Relaxed structures from a DFT study of Mg at the coincidence interface of Rh(111) with O-terminated α-quartz SiO2(0001)

They can include metastable forms and reference structures, such as a clean host or a free molecule. Learned potentials proposed many of the starting structures, and made any amorphous part.

A periodic cell (MgO48Rh92Si20), relaxed in r2SCAN with the first 25 atoms held:
161
Lattice="9.4058 2.3273 0 -6.7184 6.982 0 1.2485 0.1723 25.9086" pbc="T T T"
Si 6.759 2.801 22.11
Si -1.368 5.138 22.058
Si 3.538 5.823 22.062
Si 2.086 1.313 22.208
O 3.373 4.377 22.746
O -1.417 3.805 22.944
O 6.399 4.162 22.872
O -1.533 6.417 23.088
O -4.511 6.906 23.083
O 6.554 1.607 23.213
O 1.36 2.375 23.244
O 3.611 6.901 23.314
Rh -2.983 6.443 24.559
Rh 3.714 4.147 24.734
Rh -0.254 1.803 24.829
Rh 5.121 1.808 24.815
Rh 1.062 4.144 24.845
Rh 6.403 4.155 24.824
Rh -0.327 6.392 24.82
Rh 5.032 6.444 24.834
Rh 1.053 8.769 24.837
Rh 3.719 8.832 24.817
Rh 2.431 1.874 24.937
Rh -1.655 4.065 24.865
Rh 2.333 6.461 24.858
Rh 2.518 0.865 1.037
Rh 3.834 3.198 1.032
Rh 6.53 3.209 1.033
Rh -2.912 5.52 1.046
Rh -0.209 5.516 1.026
Rh 5.149 5.524 1.044
Rh 1.163 7.863 1.044
Rh -0.182 0.849 1.1
Rh -1.551 3.197 1.098
Rh 1.167 3.206 1.105
Rh 2.488 5.517 1.107
Rh -1.536 7.834 1.111
Rh 3.854 7.853 1.056
Rh 2.507 2.395 3.241
Rh 7.879 2.393 3.238
Rh -4.218 4.735 3.232
Rh 3.848 4.722 3.247
Rh -0.187 7.047 3.247
Rh -5.554 7.051 3.249
Rh -0.181 2.399 3.256
Rh 5.196 2.396 3.263
Rh -1.536 4.718 3.263
Rh 1.157 4.733 3.26
Rh 6.54 4.719 3.255
Rh -2.86 7.047 3.273
Rh 2.503 7.049 3.28
Rh 1.175 1.62 5.446
Rh 6.543 1.622 5.444
Rh -2.868 3.943 5.444
Rh 2.515 3.945 5.437
Rh 5.202 3.948 5.442
Rh 7.892 3.946 5.446
Rh -0.178 3.95 5.444
Rh -1.518 6.271 5.448
Rh 1.174 6.28 5.45
Rh 3.858 1.617 5.451
Rh -4.207 6.269 5.451
Rh 3.855 6.271 5.452
Rh 2.515 8.603 5.453
Rh -0.159 0.849 7.641
Rh 2.513 0.841 7.641
Rh -1.494 3.164 7.647
Rh 1.17 3.18 7.633
Rh 3.856 3.17 7.638
Rh 6.563 3.171 7.636
Rh -2.849 5.484 7.645
Rh -0.16 5.5 7.63
Rh 5.214 5.503 7.63
Rh -1.508 7.819 7.644
Rh 1.189 7.827 7.646
Rh 2.52 5.498 7.655
Rh 3.863 7.831 7.658
Rh -0.149 2.392 9.845
Rh 2.538 2.385 9.818
Rh 5.228 2.4 9.769
Rh -1.478 4.685 9.841
Rh 3.878 4.726 9.784
Rh 6.569 4.695 9.84
Rh -2.85 7.023 9.793
Rh -0.162 7.035 9.798
Rh 5.221 7.045 9.824
Rh 7.91 2.366 9.851
Rh 1.223 4.728 9.866
Rh -5.525 7.026 9.86
Rh 2.514 7.046 9.864
Rh 1.228 1.62 11.941
Rh 3.874 1.588 11.883
Rh 6.538 1.656 11.942
Rh -2.833 3.915 11.937
Rh 5.202 3.98 11.944
Rh -1.514 6.228 11.911
Rh 3.858 6.281 11.937
Rh 2.582 3.947 12.014
Rh 7.933 3.916 11.975
Rh -0.055 3.971 12.045
Rh 2.573 8.586 12.024
Rh -4.171 6.263 12.074
Rh 1.143 6.344 12.062
O 5 1.479 13.671
O 3.903 3.815 13.74
O 6.259 5.903 13.924
O 7.978 3.733 14.027
O 2.861 8.549 14.015
O 0.506 4.121 14.163
O 0.391 6.764 14.183
O -3.719 6.237 14.293
Rh -1.655 6.634 14.377
Mg -1.218 3.24 14.458
Si 4.364 2.621 14.718
Si 8.948 2.746 14.873
Si -3.543 4.76 14.923
Si 1.003 5.466 14.944
O 2.563 5.772 15.25
O 0.623 1.484 15.531
O 3.226 1.878 15.6
O -1.959 4.915 15.606
O 5.559 3.088 15.694
O 8.053 2.206 16.114
O 4.943 6.492 16.077
Si 1.924 1.514 16.495
O 0.41 5.253 16.472
Si 3.459 6.057 16.564
Si 6.61 2.471 16.756
Si -1.034 4.819 16.998
O -4.75 7.054 17.247
O -1.196 3.253 17.336
O -0.69 8.047 17.286
O 3.481 4.706 17.444
O 3.009 7.28 17.516
O 1.821 2.654 17.642
O 6.731 3.503 17.986
O -1.56 5.776 18.154
Si 3.777 8.482 18.292
Si 2.545 3.852 18.454
Si 7.372 4.855 18.554
Si -1.027 7.239 18.64
O 9.317 2.335 19.011
O 6.208 5.853 18.989
O 1.38 4.752 19.111
O -2.248 7.935 19.4
O 4.774 7.945 19.428
O 3.493 3.342 19.647
O 0.288 7.08 19.559
O -1.03 2.278 19.786
Si 5.699 6.85 20.154
Si 9.131 3.271 20.316
Si 1.046 5.832 20.27
Si 4.318 2.202 20.421
O 5.794 2.688 20.812
O 1.203 1.257 20.863
O -2.49 5.262 20.9
O 2.37 6.308 21.036
O 4.894 5.969 21.212
O 0.071 5.173 21.346
O 8.268 2.637 21.516
O 3.57 1.712 21.751

A periodic cell (MgO48Rh91Si20), relaxed in r2SCAN with the first 25 atoms held:
160
Lattice="9.4058 2.3273 0 -6.7184 6.982 0 1.2485 0.1723 25.9086" pbc="T T T"
Si 6.759 2.801 22.11
Si -1.368 5.138 22.058
Si 3.538 5.823 22.062
Si 2.086 1.313 22.208
O 3.373 4.377 22.746
O -1.417 3.805 22.944
O 6.399 4.162 22.872
O -1.533 6.417 23.088
O -4.511 6.906 23.083
O 6.554 1.607 23.213
O 1.36 2.375 23.244
O 3.611 6.901 23.314
Rh -2.983 6.443 24.559
Rh 3.714 4.147 24.734
Rh -0.254 1.803 24.829
Rh 5.121 1.808 24.815
Rh 1.062 4.144 24.845
Rh 6.403 4.155 24.824
Rh -0.327 6.392 24.82
Rh 5.032 6.444 24.834
Rh 1.053 8.769 24.837
Rh 3.719 8.832 24.817
Rh 2.431 1.874 24.937
Rh -1.655 4.065 24.865
Rh 2.333 6.461 24.858
Rh 2.521 0.875 1.044
Rh 3.837 3.206 1.036
Rh 6.532 3.216 1.037
Rh -0.206 5.522 1.032
Rh 5.154 5.532 1.045
Rh 1.167 7.869 1.048
Rh -0.179 0.858 1.104
Rh -1.548 3.206 1.102
Rh 1.17 3.213 1.11
Rh -2.907 5.53 1.053
Rh 2.492 5.526 1.11
Rh -1.532 7.842 1.116
Rh 3.859 7.864 1.058
Rh 2.516 2.416 3.248
Rh 7.885 2.41 3.239
Rh -4.212 4.754 3.233
Rh -0.175 2.419 3.264
Rh 5.207 2.413 3.271
Rh -1.531 4.736 3.281
Rh 3.856 4.739 3.256
Rh 6.546 4.737 3.259
Rh 1.165 4.751 3.268
Rh -5.547 7.069 3.255
Rh -2.851 7.069 3.286
Rh -0.176 7.06 3.258
Rh 2.511 7.066 3.286
Rh 6.557 1.65 5.449
Rh -2.86 3.971 5.448
Rh 7.902 3.97 5.45
Rh 1.186 1.649 5.453
Rh 3.867 1.651 5.462
Rh -0.175 3.973 5.466
Rh 2.525 3.974 5.451
Rh 5.21 3.975 5.457
Rh -4.197 6.301 5.462
Rh -1.504 6.306 5.468
Rh 1.2 6.3 5.47
Rh 3.87 6.3 5.461
Rh 2.529 8.631 5.461
Rh -0.148 0.881 7.649
Rh 1.196 3.218 7.64
Rh 6.567 3.202 7.649
Rh -0.134 5.537 7.639
Rh 5.228 5.533 7.636
Rh 1.205 7.865 7.647
Rh 2.529 0.881 7.652
Rh -1.485 3.198 7.662
Rh 3.876 3.215 7.665
Rh -2.835 5.522 7.65
Rh 2.543 5.531 7.695
Rh -1.492 7.854 7.65
Rh 3.877 7.861 7.676
Rh -0.127 2.429 9.835
Rh 2.572 2.437 9.839
Rh 5.24 2.469 9.814
Rh -1.454 4.714 9.841
Rh 6.563 4.732 9.841
Rh -2.839 7.076 9.795
Rh -0.132 7.081 9.788
Rh 5.238 7.065 9.814
Rh 7.912 2.416 9.865
Rh 3.913 4.73 9.939
Rh 1.254 4.754 9.891
Rh -5.51 7.074 9.87
Rh 2.555 7.069 9.923
Rh 3.895 1.652 11.892
Rh 6.536 1.736 11.94
Rh -2.771 4.002 11.906
Rh -1.497 6.288 11.866
Rh 1.248 1.666 11.952
Rh -0.114 4.005 12.027
Rh 7.967 3.978 11.963
Rh 3.932 6.36 11.983
Rh 2.567 8.665 12.031
Rh -4.158 6.339 12.063
Rh 1.147 6.431 12.051
Rh 2.559 4.07 12.154
O 5.024 1.383 13.718
O 5.541 6.012 13.694
O 3.968 3.661 13.825
O 1.173 4.068 13.776
Mg 5.941 4.146 13.803
O 7.863 3.993 14.045
O 2.752 8.794 13.996
O 0.392 6.598 14.126
O -3.714 6.254 14.291
Rh -1.647 6.494 14.32
Si 4.297 2.427 14.788
Si 1.161 5.336 14.807
Si 8.904 3.038 14.854
Si -3.631 4.749 14.888
O 2.615 5.868 15.272
O -2.022 4.703 15.378
O 0.701 1.627 15.465
O 5.594 3.061 15.611
O 3.295 1.704 15.779
O 8.103 2.447 16.147
O 0.424 4.867 16.188
O 4.968 6.514 16.157
Si 1.877 1.47 16.544
Si 3.479 6.043 16.617
Si -1.061 4.611 16.734
Si 6.638 2.511 16.77
O -4.903 6.993 17.234
O -0.59 8.034 17.19
O -1.261 3.141 17.326
O 3.476 4.629 17.395
O 2.975 7.191 17.632
O 1.818 2.578 17.71
O -1.478 5.722 17.833
O 6.582 3.502 18.031
Si 3.705 8.449 18.351
Si 2.583 3.784 18.459
Si -0.982 7.134 18.479
Si 7.299 4.847 18.566
O 6.167 5.891 18.982
O 9.248 2.308 19.061
O 1.437 4.676 19.14
O -2.178 7.839 19.297
O 0.3 6.967 19.442
O 4.753 7.989 19.478
O 3.586 3.265 19.595
O 8.295 4.584 19.805
Si 5.686 6.874 20.166
Si 9.102 3.284 20.342
Si 1.061 5.787 20.25
Si 4.37 2.085 20.356
O 5.823 2.595 20.806
O 1.176 1.29 20.87
O -2.476 5.267 20.886
O 2.37 6.3 21.028
O 4.901 5.98 21.228
O 0.074 5.176 21.347
O 8.283 2.648 21.569
O 3.57 1.633 21.675

A periodic cell (MgO48Rh92Si20), relaxed in r2SCAN with the first 25 atoms held:
161
Lattice="9.4058 2.3273 0 -6.7184 6.982 0 1.2485 0.1723 25.9086" pbc="T T T"
Si 6.759 2.801 22.11
Si -1.368 5.138 22.058
Si 3.538 5.823 22.062
Si 2.086 1.313 22.208
O 3.373 4.377 22.746
O -1.417 3.805 22.944
O 6.399 4.162 22.872
O -1.533 6.417 23.088
O -4.511 6.906 23.083
O 6.554 1.607 23.213
O 1.36 2.375 23.244
O 3.611 6.901 23.314
Rh -2.983 6.443 24.559
Rh 3.714 4.147 24.734
Rh -0.254 1.803 24.829
Rh 5.121 1.808 24.815
Rh 1.062 4.144 24.845
Rh 6.403 4.155 24.824
Rh -0.327 6.392 24.82
Rh 5.032 6.444 24.834
Rh 1.053 8.769 24.837
Rh 3.719 8.832 24.817
Rh 2.431 1.874 24.937
Rh -1.655 4.065 24.865
Rh 2.333 6.461 24.858
Rh 2.519 0.88 1.042
Rh 3.834 3.209 1.036
Rh 6.531 3.219 1.038
Rh -2.912 5.532 1.049
Rh -0.209 5.524 1.028
Rh 5.15 5.533 1.044
Rh 1.164 7.873 1.045
Rh -0.181 0.86 1.105
Rh -1.55 3.208 1.103
Rh 1.169 3.215 1.11
Rh 2.489 5.529 1.113
Rh -1.535 7.846 1.117
Rh 3.856 7.867 1.057
Rh 7.88 2.414 3.241
Rh -4.217 4.758 3.232
Rh -0.183 7.066 3.249
Rh -0.179 2.421 3.263
Rh 2.51 2.419 3.251
Rh 5.201 2.416 3.272
Rh -1.536 4.741 3.27
Rh 3.852 4.744 3.255
Rh 6.542 4.741 3.259
Rh 1.16 4.756 3.267
Rh -5.553 7.072 3.254
Rh -2.858 7.072 3.279
Rh 2.505 7.071 3.285
Rh -2.866 3.977 5.445
Rh -0.172 3.982 5.449
Rh 1.177 1.652 5.454
Rh 3.859 1.652 5.463
Rh 6.546 1.654 5.454
Rh 2.519 3.978 5.455
Rh 5.204 3.98 5.452
Rh 7.894 3.977 5.454
Rh -4.205 6.306 5.456
Rh -1.514 6.303 5.456
Rh 1.183 6.312 5.459
Rh 3.86 6.305 5.461
Rh 2.52 8.635 5.464
Rh -0.159 0.887 7.65
Rh 2.519 0.88 7.649
Rh -2.844 5.532 7.648
Rh -0.15 5.545 7.629
Rh 5.219 5.545 7.631
Rh 1.193 7.869 7.648
Rh -1.494 3.209 7.65
Rh 1.177 3.22 7.65
Rh 3.864 3.214 7.655
Rh 6.568 3.209 7.654
Rh 2.526 5.541 7.685
Rh -1.498 7.86 7.659
Rh 3.862 7.869 7.683
Rh -0.158 2.422 9.83
Rh 2.547 2.429 9.83
Rh 5.229 2.447 9.791
Rh -1.479 4.731 9.845
Rh 6.554 4.744 9.834
Rh 3.857 4.764 9.843
Rh -2.839 7.08 9.809
Rh -0.14 7.087 9.804
Rh 5.229 7.096 9.806
Rh 7.909 2.419 9.887
Rh 1.222 4.759 9.87
Rh -5.515 7.082 9.875
Rh 2.554 7.099 9.915
Rh 3.892 1.64 11.91
Rh 1.217 1.665 11.939
Rh -2.808 4.005 11.932
Rh 5.223 3.998 11.94
Rh -1.489 6.289 11.927
Rh 6.55 1.695 11.983
Rh -0.143 4.019 11.993
Rh 7.91 4.023 12.001
Rh 1.187 6.399 12
Rh 3.924 6.381 12.012
Rh 2.532 4.053 12.096
Rh -4.16 6.36 12.078
Rh 2.558 8.681 12.08
O 5.476 6.008 13.639
O 3.933 3.736 13.738
O 5.189 1.457 13.799
O 1.137 4.042 13.782
O 7.95 4.285 14.002
O 2.643 8.899 14.18
O -3.658 6.243 14.305
Rh -1.613 6.553 14.419
O 0.463 6.63 14.448
Si 4.426 2.587 14.728
Si 8.899 3.337 14.83
Si -3.55 4.694 14.811
Si 1.154 5.204 14.861
O -1.951 4.693 15.343
O 2.616 5.861 15.355
O 0.717 1.773 15.547
Mg 1.728 7.761 15.467
O 3.326 1.808 15.626
O 5.47 3.227 15.801
O 8.02 2.632 16.104
O 5.072 6.511 16.145
O 0.486 4.744 16.268
Si 1.995 1.574 16.494
Si 3.622 6.048 16.631
Si -1.048 4.601 16.729
Si 6.561 2.671 16.825
O -4.801 7.1 17.208
O -0.397 8.08 17.168
O 2.972 7.399 17.333
O -1.277 3.15 17.354
O 3.575 4.78 17.577
O 1.978 2.652 17.687
O -1.432 5.789 17.766
O 6.597 3.529 18.165
Si 3.743 8.559 18.265
Si -0.931 7.187 18.438
Si 2.63 3.847 18.526
Si 7.323 4.894 18.63
O 9.269 2.379 18.989
O 6.199 5.949 18.998
O 1.425 4.705 19.134
O -2.144 7.935 19.192
O 0.313 6.995 19.442
O 4.701 7.946 19.387
O 3.584 3.323 19.689
O -1.065 2.31 19.846
Si 5.674 6.915 20.17
Si 9.112 3.295 20.334
Si 1.054 5.805 20.26
Si 4.379 2.096 20.357
O 5.831 2.586 20.805
O 1.191 1.264 20.857
O -2.5 5.322 20.892
O 2.367 6.307 21.026
O 4.889 6.006 21.211
O 0.057 5.17 21.321
O 8.275 2.63 21.525
O 3.575 1.583 21.644

A periodic cell (MgO48Rh91Si20), relaxed in r2SCAN with the first 25 atoms held:
160
Lattice="9.4058 2.3273 0 -6.7184 6.982 0 1.2485 0.1723 25.9086" pbc="T T T"
Si 6.759 2.801 22.11
Si -1.368 5.138 22.058
Si 3.538 5.823 22.062
Si 2.086 1.313 22.208
O 3.373 4.377 22.746
O -1.417 3.805 22.944
O 6.399 4.162 22.872
O -1.533 6.417 23.088
O -4.511 6.906 23.083
O 6.554 1.607 23.213
O 1.36 2.375 23.244
O 3.611 6.901 23.314
Rh -2.983 6.443 24.559
Rh 3.714 4.147 24.734
Rh -0.254 1.803 24.829
Rh 5.121 1.808 24.815
Rh 1.062 4.144 24.845
Rh 6.403 4.155 24.824
Rh -0.327 6.392 24.82
Rh 5.032 6.444 24.834
Rh 1.053 8.769 24.837
Rh 3.719 8.832 24.817
Rh 2.431 1.874 24.937
Rh -1.655 4.065 24.865
Rh 2.333 6.461 24.858
Rh 2.53 0.864 1.039
Rh 3.848 3.196 1.034
Rh 6.542 3.208 1.036
Rh -0.197 5.511 1.027
Rh 5.164 5.522 1.044
Rh 1.176 7.86 1.044
Rh -0.168 0.846 1.101
Rh -1.536 3.195 1.103
Rh 1.181 3.201 1.112
Rh -2.897 5.517 1.051
Rh 2.503 5.513 1.111
Rh -1.521 7.832 1.114
Rh 3.869 7.85 1.057
Rh 2.537 2.39 3.25
Rh 7.904 2.389 3.238
Rh -4.188 4.732 3.234
Rh -5.529 7.046 3.248
Rh -0.157 7.04 3.248
Rh -0.152 2.396 3.269
Rh 5.227 2.387 3.271
Rh -1.503 4.715 3.272
Rh 1.192 4.728 3.264
Rh 3.877 4.716 3.254
Rh 6.569 4.715 3.259
Rh -2.831 7.043 3.277
Rh 2.531 7.047 3.284
Rh -2.829 3.94 5.446
Rh 5.244 3.942 5.444
Rh 7.933 3.942 5.449
Rh 1.207 1.607 5.463
Rh 3.897 1.612 5.46
Rh 6.586 1.615 5.457
Rh 2.563 3.933 5.455
Rh -0.134 3.952 5.458
Rh -4.164 6.265 5.454
Rh -1.477 6.266 5.455
Rh 1.22 6.273 5.452
Rh 3.898 6.267 5.453
Rh 2.559 8.595 5.455
Rh -0.107 0.833 7.641
Rh 2.579 0.835 7.648
Rh 1.23 3.172 7.636
Rh 6.618 3.153 7.645
Rh -0.099 5.5 7.627
Rh 5.267 5.492 7.627
Rh -1.442 3.156 7.659
Rh 3.914 3.16 7.65
Rh -2.785 5.484 7.654
Rh 2.58 5.493 7.668
Rh -1.444 7.817 7.66
Rh 1.234 7.822 7.655
Rh 3.921 7.824 7.662
Rh 2.615 2.367 9.841
Rh 5.336 2.381 9.832
Rh -1.423 4.694 9.847
Rh 1.29 4.678 9.82
Rh 3.945 4.701 9.814
Rh 6.65 4.694 9.797
Rh -2.765 7.029 9.82
Rh 5.284 7.044 9.801
Rh -0.082 2.383 9.858
Rh 7.969 2.357 9.87
Rh -5.46 7.022 9.865
Rh -0.081 7.049 9.867
Rh 2.602 7.029 9.897
Rh 3.997 1.601 11.889
Rh -2.738 3.932 11.937
Rh 5.34 3.95 11.899
Rh 1.28 6.217 11.948
Rh 1.277 1.602 11.959
Rh -0.047 3.926 11.998
Rh 7.994 3.949 11.972
Rh -1.471 6.245 11.956
Rh 3.977 6.276 12
Rh 2.615 8.571 11.999
Rh 2.706 3.865 12.103
Rh -4.126 6.281 12.063
Mg 0.247 8.632 13.487
O 0.882 4.971 13.575
O 5.49 5.847 13.6
O 4.884 1.586 13.77
O 7.651 3.686 13.958
O 2.405 8.636 14.023
O 3.422 3.76 14.052
O -3.891 6.114 14.179
Rh -1.906 6.657 14.424
Si 5.682 6.922 14.792
O 0.032 7.144 14.762
Si 4.174 2.634 14.875
Si 8.809 2.997 14.881
Si 0.913 5.8 14.967
O 0.678 1.561 15.347
O -2.145 4.77 15.348
O 2.404 6.182 15.405
O 3.263 1.665 15.806
O 5.45 3.121 15.751
O 4.877 6.436 16.089
O 8.019 2.546 16.23
O 0.306 4.87 16.155
Si 1.823 1.442 16.503
Si 3.404 6.059 16.649
Si -1.181 4.645 16.707
Si 6.527 2.587 16.841
O -4.984 6.964 17.194
O -1.354 3.17 17.294
O 3.331 4.583 17.299
O -0.617 8.099 17.306
O 1.696 2.542 17.679
O -1.555 5.758 17.817
O 3.04 7.126 17.801
O 6.518 3.552 18.124
Si 2.508 3.734 18.415
Si 3.701 8.471 18.399
Si -1.019 7.131 18.517
Si 7.257 4.9 18.582
O 6.137 5.967 18.982
O 9.233 2.348 19.067
O 1.402 4.626 19.158
O -2.209 7.793 19.374
O 3.564 3.22 19.514
O 0.271 6.918 19.461
O 4.771 8.101 19.544
O -1.117 2.318 19.801
Si 5.673 6.933 20.182
Si 9.089 3.337 20.337
Si 1.054 5.752 20.258
Si 4.351 2.093 20.355
O 5.8 2.614 20.816
O 1.165 1.322 20.877
O -2.464 5.286 20.891
O 2.37 6.277 21.019
O 4.902 6.014 21.237
O 0.089 5.155 21.383
O 8.277 2.678 21.559
O 3.56 1.675 21.693

A periodic cell (MgO48Rh92Si20), relaxed in r2SCAN with the first 25 atoms held:
161
Lattice="9.4058 2.3273 0 -6.7184 6.982 0 1.2485 0.1723 25.9086" pbc="T T T"
Si 6.759 2.801 22.11
Si -1.368 5.138 22.058
Si 3.538 5.823 22.062
Si 2.086 1.313 22.208
O 3.373 4.377 22.746
O -1.417 3.805 22.944
O 6.399 4.162 22.872
O -1.533 6.417 23.088
O -4.511 6.906 23.083
O 6.554 1.607 23.213
O 1.36 2.375 23.244
O 3.611 6.901 23.314
Rh -2.983 6.443 24.559
Rh 3.714 4.147 24.734
Rh -0.254 1.803 24.829
Rh 5.121 1.808 24.815
Rh 1.062 4.144 24.845
Rh 6.403 4.155 24.824
Rh -0.327 6.392 24.82
Rh 5.032 6.444 24.834
Rh 1.053 8.769 24.837
Rh 3.719 8.832 24.817
Rh 2.431 1.874 24.937
Rh -1.655 4.065 24.865
Rh 2.333 6.461 24.858
Rh 2.515 0.874 1.039
Rh 3.83 3.204 1.029
Rh 6.527 3.216 1.029
Rh -2.916 5.528 1.046
Rh -0.212 5.521 1.025
Rh 5.147 5.53 1.04
Rh 1.161 7.869 1.04
Rh -0.185 0.857 1.1
Rh -1.554 3.206 1.095
Rh 1.166 3.213 1.104
Rh 2.485 5.524 1.106
Rh -1.538 7.84 1.109
Rh 3.851 7.863 1.051
Rh 2.502 2.413 3.243
Rh 7.872 2.409 3.228
Rh 3.842 4.735 3.243
Rh 6.532 4.736 3.244
Rh -4.227 4.752 3.223
Rh -5.561 7.066 3.245
Rh -0.191 7.061 3.243
Rh -0.187 2.415 3.253
Rh 5.194 2.408 3.256
Rh -1.545 4.734 3.263
Rh 1.151 4.75 3.259
Rh -2.865 7.065 3.273
Rh 2.496 7.063 3.278
Rh 1.164 1.647 5.44
Rh 3.853 1.645 5.448
Rh 6.54 1.647 5.437
Rh -2.878 3.965 5.432
Rh -0.183 3.976 5.436
Rh 2.508 3.97 5.443
Rh 5.194 3.967 5.429
Rh 7.878 3.97 5.435
Rh -4.216 6.296 5.439
Rh -1.52 6.295 5.446
Rh 3.846 6.292 5.444
Rh 2.505 8.626 5.447
Rh 1.171 6.303 5.452
Rh -0.177 0.876 7.63
Rh 2.506 0.873 7.617
Rh -1.513 3.203 7.624
Rh 1.165 3.212 7.634
Rh 3.851 3.205 7.638
Rh 6.552 3.2 7.631
Rh -2.854 5.52 7.626
Rh -0.16 5.533 7.624
Rh 5.202 5.527 7.606
Rh 3.847 7.85 7.639
Rh -1.51 7.853 7.639
Rh 1.177 7.858 7.642
Rh 2.509 5.526 7.684
Rh 5.201 7.051 9.745
Rh -0.205 2.424 9.792
Rh 2.535 2.426 9.809
Rh 5.211 2.437 9.776
Rh -1.493 4.716 9.835
Rh 3.831 4.746 9.841
Rh 6.533 4.73 9.828
Rh -5.559 7.072 9.784
Rh -2.851 7.077 9.757
Rh -0.164 7.073 9.8
Rh 7.881 2.407 9.868
Rh 1.2 4.749 9.885
Rh 2.514 7.075 9.919
Rh 1.18 1.67 11.844
Rh -4.18 6.299 11.846
Rh 3.858 1.607 11.917
Rh -2.83 3.986 11.923
Rh 5.2 3.985 11.931
Rh -1.539 6.272 11.916
Rh 6.519 1.686 11.968
Rh -0.15 3.994 12.014
Rh 7.893 3.998 12.012
Rh 3.902 6.37 12.001
Rh 2.541 8.665 12.037
Rh 1.133 6.404 12.052
Rh 2.498 4.036 12.186
O 5.505 6.107 13.648
O 3.997 3.736 13.712
O 5.127 1.415 13.814
O 1.192 4.045 13.828
O 7.851 4.071 14.019
Mg 1.956 0.611 14.117
O 0.486 6.587 14.133
O 2.871 8.952 14.066
Rh -1.539 6.499 14.413
Si 4.416 2.582 14.741
O -3.571 6.224 14.686
Si 1.249 5.329 14.838
Si 8.77 3.108 14.885
Si -3.482 4.623 14.937
O -1.85 4.601 15.339
O 2.723 5.825 15.292
O 0.689 1.59 15.534
O 3.138 1.84 15.503
O 5.421 3.155 15.848
O 7.986 2.475 16.135
O 0.526 4.894 16.243
O 5.125 6.401 16.215
Si 1.917 1.609 16.601
Si 3.593 6.083 16.624
Si -0.969 4.596 16.749
Si 6.553 2.564 16.84
O -0.609 8.052 17.229
O -4.767 7.154 17.323
O -1.17 3.136 17.377
O 3.078 7.349 17.486
O 3.551 4.776 17.556
O 1.898 2.74 17.696
O -1.447 5.718 17.82
O 6.635 3.51 18.131
Si 3.77 8.536 18.336
Si 2.635 3.898 18.54
Si -0.999 7.135 18.496
Si 7.345 4.874 18.605
O 9.282 2.364 19.035
O 6.212 5.928 18.983
O 1.434 4.725 19.189
O -2.208 7.839 19.305
O 0.273 6.997 19.48
O 4.758 7.999 19.479
O 3.585 3.286 19.664
O -1.081 2.299 19.862
Si 5.692 6.885 20.166
Si 1.05 5.834 20.291
Si 4.369 2.078 20.379
Si 9.111 3.297 20.35
O 5.828 2.579 20.809
O 1.192 1.285 20.866
O -2.476 5.282 20.892
O 2.367 6.343 21.052
O 4.893 5.978 21.208
O 0.082 5.188 21.377
O 8.284 2.64 21.559
O 3.579 1.624 21.7
